Relaxed crystal structures

DyAuSn (P63mc), relaxed in r2SCAN:
{"group": "P6_3mc", "cell": {"a": 4.66, "c": 7.454}, "sites": [["Dy", "2a", 0, 0, 0], ["Au", "2b", "1/3", "2/3", 0.1685], ["Sn", "2b", "1/3", "2/3", 0.7737]]}

DyAgSn (P63mc), relaxed in PBEsol:
{"group": "P6_3mc", "cell": {"a": 4.659, "c": 7.274}, "sites": [["Dy", "2a", 0, 0, 0], ["Ag", "2b", "1/3", "2/3", 0.1863], ["Sn", "2b", "1/3", "2/3", 0.7787]]}

LuAuGe (P63mc), relaxed in r2SCAN:
{"group": "P6_3mc", "cell": {"a": 4.394, "c": 7.151}, "sites": [["Lu", "2a", 0, 0, 0], ["Au", "2b", "1/3", "2/3", 0.2017], ["Ge", "2b", "1/3", "2/3", 0.7958]]}

TbAgSn (P63mc), relaxed in r2SCAN:
{"group": "P6_3mc", "cell": {"a": 4.706, "c": 7.444}, "sites": [["Tb", "2a", 0, 0, 0], ["Ag", "2b", "1/3", "2/3", 0.1848], ["Sn", "2b", "1/3", "2/3", 0.78]]}

DyCuSn (P63mc), relaxed in r2SCAN:
{"group": "P6_3mc", "cell": {"a": 4.502, "c": 7.276}, "sites": [["Dy", "2a", 0, 0, 0], ["Cu", "2b", "1/3", "2/3", 0.1741], ["Sn", "2b", "1/3", "2/3", 0.7693]]}
